Relaxed structures: MgAg2SnSe4

A uniaxial stress strained MgAg2SnSe4 along [001]. Positive strain is tensile. The atoms and the rest of the lattice relaxed, so that the only stress is the imposed one.

MgAg2SnSe4 (P-42m), relaxed in HSE06:
{"group": "P-42m", "cell": {"a": 5.943, "c": 6.25}, "sites": [["Ag", "2e", 0, 0.5, 0], ["Mg", "1b", 0.5, 0.5, 0.5], ["Se", "4n", 0.2472, 0.2472, 0.2617], ["Sn", "1c", 0, 0, 0.5]]}

MgAg2SnSe4 (P-42m), -3% uniaxial strain along [001], relaxed in r2SCAN:
{"group": "P-42m", "cell": {"a": 6.008, "c": 6.038}, "sites": [["Ag", "2e", 0, 0.5, 0], ["Mg", "1b", 0.5, 0.5, 0.5], ["Se", "4n", 0.248, 0.248, 0.258], ["Sn", "1c", 0, 0, 0.5]]}

MgAg2SnSe4 (P-42m), -3% uniaxial strain along [001], relaxed in PBEsol:
{"group": "P-42m", "cell": {"a": 6.014, "c": 5.879}, "sites": [["Ag", "2e", 0, 0.5, 0], ["Mg", "1b", 0.5, 0.5, 0.5], ["Se", "4n", 0.2488, 0.2488, 0.2505], ["Sn", "1c", 0, 0, 0.5]]}

MgAg2SnSe4 (P-42m), -3% uniaxial strain along [001], relaxed in HSE06:
{"group": "P-42m", "cell": {"a": 6.017, "c": 6.063}, "sites": [["Ag", "2e", 0, 0.5, 0], ["Mg", "1b", 0.5, 0.5, 0.5], ["Se", "4n", 0.247, 0.247, 0.2603], ["Sn", "1c", 0, 0, 0.5]]}

MgAg2SnSe4 (P-42m), -1.5% uniaxial strain along [001], relaxed in r2SCAN:
{"group": "P-42m", "cell": {"a": 5.97, "c": 6.131}, "sites": [["Ag", "2e", 0, 0.5, 0], ["Mg", "1b", 0.5, 0.5, 0.5], ["Se", "4n", 0.2481, 0.2481, 0.2586], ["Sn", "1c", 0, 0, 0.5]]}

MgAg2SnSe4 (P-42m), -1.5% uniaxial strain along [001], relaxed in PBEsol:
{"group": "P-42m", "cell": {"a": 5.975, "c": 5.97}, "sites": [["Ag", "2e", 0, 0.5, 0], ["Mg", "1b", 0.5, 0.5, 0.5], ["Se", "4n", 0.2489, 0.2489, 0.2512], ["Sn", "1c", 0, 0, 0.5]]}

MgAg2SnSe4 (P-42m), -1.5% uniaxial strain along [001], relaxed in HSE06:
{"group": "P-42m", "cell": {"a": 5.98, "c": 6.156}, "sites": [["Ag", "2e", 0, 0.5, 0], ["Mg", "1b", 0.5, 0.5, 0.5], ["Se", "4n", 0.2471, 0.2471, 0.261], ["Sn", "1c", 0, 0, 0.5]]}

MgAg2SnSe4 (P-42m), +1.5% uniaxial strain along [001], relaxed in r2SCAN:
{"group": "P-42m", "cell": {"a": 5.896, "c": 6.318}, "sites": [["Ag", "2e", 0, 0.5, 0], ["Mg", "1b", 0.5, 0.5, 0.5], ["Se", "4n", 0.2483, 0.2483, 0.26], ["Sn", "1c", 0, 0, 0.5]]}

MgAg2SnSe4 (P-42m), +1.5% uniaxial strain along [001], relaxed in PBEsol:
{"group": "P-42m", "cell": {"a": 5.899, "c": 6.152}, "sites": [["Ag", "2e", 0, 0.5, 0], ["Mg", "1b", 0.5, 0.5, 0.5], ["Se", "4n", 0.2492, 0.2492, 0.2524], ["Sn", "1c", 0, 0, 0.5]]}

MgAg2SnSe4 (P-42m), +1.5% uniaxial strain along [001], relaxed in HSE06:
{"group": "P-42m", "cell": {"a": 5.908, "c": 6.344}, "sites": [["Ag", "2e", 0, 0.5, 0], ["Mg", "1b", 0.5, 0.5, 0.5], ["Se", "4n", 0.2473, 0.2473, 0.2624], ["Sn", "1c", 0, 0, 0.5]]}

MgAg2SnSe4 (P-42m), +3% uniaxial strain along [001], relaxed in r2SCAN:
{"group": "P-42m", "cell": {"a": 5.86, "c": 6.411}, "sites": [["Ag", "2e", 0, 0.5, 0], ["Mg", "1b", 0.5, 0.5, 0.5], ["Se", "4n", 0.2485, 0.2485, 0.2607], ["Sn", "1c", 0, 0, 0.5]]}

MgAg2SnSe4 (P-42m), +3% uniaxial strain along [001], relaxed in PBEsol:
{"group": "P-42m", "cell": {"a": 5.862, "c": 6.243}, "sites": [["Ag", "2e", 0, 0.5, 0], ["Mg", "1b", 0.5, 0.5, 0.5], ["Se", "4n", 0.2493, 0.2493, 0.2531], ["Sn", "1c", 0, 0, 0.5]]}

MgAg2SnSe4 (P-42m), +3% uniaxial strain along [001], relaxed in HSE06:
{"group": "P-42m", "cell": {"a": 5.873, "c": 6.438}, "sites": [["Ag", "2e", 0, 0.5, 0], ["Mg", "1b", 0.5, 0.5, 0.5], ["Se", "4n", 0.2474, 0.2474, 0.2632], ["Sn", "1c", 0, 0, 0.5]]}

MgAg2SnSe4 (P-42m), +3% uniaxial strain along [001], other dimensions held, relaxed in r2SCAN:
{"group": "P-42m", "cell": {"a": 5.933, "c": 6.411}, "sites": [["Ag", "2e", 0, 0.5, 0], ["Mg", "1b", 0.5, 0.5, 0.5], ["Se", "4n", 0.2476, 0.2476, 0.2613], ["Sn", "1c", 0, 0, 0.5]]}

MgAg2SnSe4 (P-42m), +3% uniaxial strain along [001], other dimensions held, relaxed in PBEsol:
{"group": "P-42m", "cell": {"a": 5.937, "c": 6.243}, "sites": [["Ag", "2e", 0, 0.5, 0], ["Mg", "1b", 0.5, 0.5, 0.5], ["Se", "4n", 0.2484, 0.2484, 0.2532], ["Sn", "1c", 0, 0, 0.5]]}

MgAg2SnSe4 (P-42m), +3% uniaxial strain along [001], other dimensions held, relaxed in HSE06:
{"group": "P-42m", "cell": {"a": 5.944, "c": 6.438}, "sites": [["Ag", "2e", 0, 0.5, 0], ["Mg", "1b", 0.5, 0.5, 0.5], ["Se", "4n", 0.2465, 0.2465, 0.2639], ["Sn", "1c", 0, 0, 0.5]]}
